Relaxed surfaces of CuTi4Se8 (P-3m1)

Miller indices refer to the conventional cell with roughly a = 7.0 Å, c = 6.0 Å. A slab's termination, or an adsorbate's site, needn't be the most stable one. Unless it was free, the lattice is the bulk crystal's, which may come from another functional.

A (0001) slab (4 Cu, 32 Se and 16 Ti atoms), relaxed in PBEsol:
52
Lattice="6.9866 0 0 0 12.1012 0 0 0 26.7764" pbc="T T F"
Cu 0 0.017 7.87
Se 3.493 2.025 8.838
Se 0 2.135 8.766
Se 1.768 5.075 8.825
Se 5.219 5.075 8.825
Se 3.493 8.028 8.83
Se 0 8.055 8.848
Se 1.819 11.032 8.784
Se 5.168 11.032 8.784
Ti 3.493 0.004 10.369
Ti 1.747 3.078 10.354
Ti 5.24 3.078 10.354
Ti 0 6.022 10.364
Ti 3.493 6.048 10.411
Ti 1.777 9.038 10.376
Ti 5.21 9.038 10.376
Ti 0 12.088 10.454
Se 1.77 1.037 11.908
Se 5.216 1.037 11.908
Se 0 4.023 11.911
Se 3.493 3.992 11.937
Se 1.703 7.071 11.947
Se 5.284 7.071 11.947
Se 0 10.049 11.918
Se 3.493 10.091 11.898
Cu 0 0 13.396
Cu 3.493 6.05 13.381
Se 0 2.059 14.84
Se 1.791 11.081 14.83
Se 5.196 11.081 14.83
Se 3.493 2.028 14.866
Se 1.723 5.013 14.868
Se 5.264 5.013 14.868
Se 0 8.06 14.878
Se 3.493 8.103 14.859
Ti 3.493 6.064 16.323
Ti 0 0.003 16.365
Ti 3.493 0.029 16.412
Ti 1.746 2.973 16.423
Ti 5.24 2.973 16.423
Ti 0 6.047 16.407
Ti 1.717 9.114 16.4
Ti 5.27 9.114 16.4
Se 0 4.026 17.939
Se 0 10.124 17.947
Se 3.493 10.096 17.929
Se 1.726 0.976 17.951
Se 5.261 0.976 17.951
Se 3.493 3.915 18.011
Se 1.675 7.12 17.992
Se 5.312 7.12 17.992
Cu 3.493 6.033 18.907

A (0001) slab (2 Cu, 16 Se and 8 Ti atoms), relaxed in PBEsol with the first 13 atoms held:
26
Lattice="6.9866 0 0 -3.4933 6.0506 0 0 0 25.3129" pbc="T T F"
Se 0 4.034 10.442
Se 1.774 1.024 10.461
Se 5.213 1.024 10.461
Se 3.493 4.002 10.461
Cu 0 0 11.925
Se 0 2.048 13.388
Se 3.493 2.017 13.407
Se -1.719 5.026 13.388
Se 1.719 5.026 13.388
Ti 0 0 14.944
Ti 3.493 0 14.944
Ti -1.747 3.025 14.944
Ti 1.747 3.025 14.944
Se 0 2.006 7.362
Se 3.493 2.017 7.39
Se -1.756 5.047 7.362
Se 1.756 5.047 7.362
Ti 0 0 8.921
Ti -1.72 3.041 8.892
Ti 1.72 3.041 8.892
Ti 0 6.02 8.892
Se 0 4.034 16.485
Se 1.82 1.051 16.556
Se 5.167 1.051 16.556
Se 3.493 3.949 16.556
Cu 0 0 17.516

A (01-12) slab (4 Cu, 32 Se and 16 Ti atoms), relaxed in PBEsol with the first 19 atoms held:
52
Lattice="6.9866 0 0 0 13.524 0 0 0 26.4405" pbc="T T F"
Ti 1.747 10.817 11.402
Ti 5.24 10.817 11.402
Se 1.719 6.499 11.818
Se 5.267 6.499 11.818
Se 3.493 12.405 12.327
Se 0 12.386 12.358
Cu 0 1.348 12.753
Ti 0 8.11 12.753
Ti 3.493 8.11 12.753
Se 0 3.834 13.148
Se 3.493 3.815 13.179
Se 1.719 9.721 13.688
Se 5.267 9.721 13.688
Ti 1.747 5.403 14.104
Ti 5.24 5.403 14.104
Se 1.774 1.085 14.52
Se 5.213 1.085 14.52
Se 0 6.991 15.028
Se 3.493 6.972 15.059
Se 0 1.59 7.615
Cu 0 12.825 7.773
Se 3.493 1.381 7.866
Ti 1.734 2.861 8.946
Ti 5.253 2.861 8.946
Se 3.493 4.653 8.967
Se 1.775 11.983 9.072
Se 5.212 11.983 9.072
Se 0 4.478 9.486
Ti 3.493 0.002 10.082
Ti 0 0.016 10.201
Cu 3.493 6.631 10.279
Se 3.493 9.202 10.395
Se 0 9.245 10.459
Se 1.791 1.68 11.052
Se 5.195 1.68 11.052
Ti 0 2.725 15.438
Ti 3.493 2.772 15.445
Cu 3.493 9.389 15.509
Se 0 11.964 15.701
Se 3.493 11.99 15.721
Se 1.735 4.291 16.397
Se 5.251 4.291 16.397
Ti 1.729 0.049 16.792
Ti 5.258 0.049 16.792
Se 1.773 9.12 17.384
Se 5.214 9.12 17.384
Se 0 1.584 17.743
Se 3.493 1.561 17.73
Ti 0 10.833 17.773
Ti 3.493 10.848 17.84
Se 1.727 12.242 18.988
Se 5.259 12.242 18.988

A (01-11) slab (3 Cu, 24 Se and 12 Ti atoms), relaxed in PBEsol with the first 13 atoms held:
39
Lattice="6.9866 0 0 3.4933 8.5481 0 0 0 26.1737" pbc="T T F"
Se 6.987 4.616 11.624
Se 3.493 4.608 11.66
Cu 6.987 2.133 12.035
Ti 5.24 6.407 12.035
Ti 8.733 6.407 12.035
Se 3.493 8.197 12.446
Se 6.987 8.206 12.41
Se 1.774 2.442 13.794
Se 5.213 2.442 13.794
Ti 3.493 4.265 14.172
Ti 6.987 4.265 14.172
Se 5.213 6.089 14.55
Se 8.761 6.089 14.55
Se 3.493 3.777 7.245
Se 6.987 0.383 7.343
Se 3.493 0.436 7.377
Ti 1.685 2.141 7.943
Ti 5.301 2.141 7.943
Se 6.987 3.883 7.855
Cu 3.493 5.778 8.365
Se 5.306 6.697 9.487
Se 8.667 6.697 9.487
Ti 3.493 8.416 9.927
Ti 6.987 8.523 9.911
Se 1.776 1.83 10.316
Se 5.21 1.83 10.316
Se 3.493 0.316 15.748
Se 6.987 0.303 15.74
Ti 1.756 2.158 16.275
Ti 5.231 2.158 16.275
Cu 6.987 6.314 16.379
Se 3.493 3.908 16.716
Se 6.987 3.879 16.752
Ti 3.493 8.428 18.061
Ti 6.987 8.449 18.122
Se 5.263 6.67 18.231
Se 8.71 6.67 18.231
Se 1.733 1.584 18.783
Se 5.254 1.584 18.783
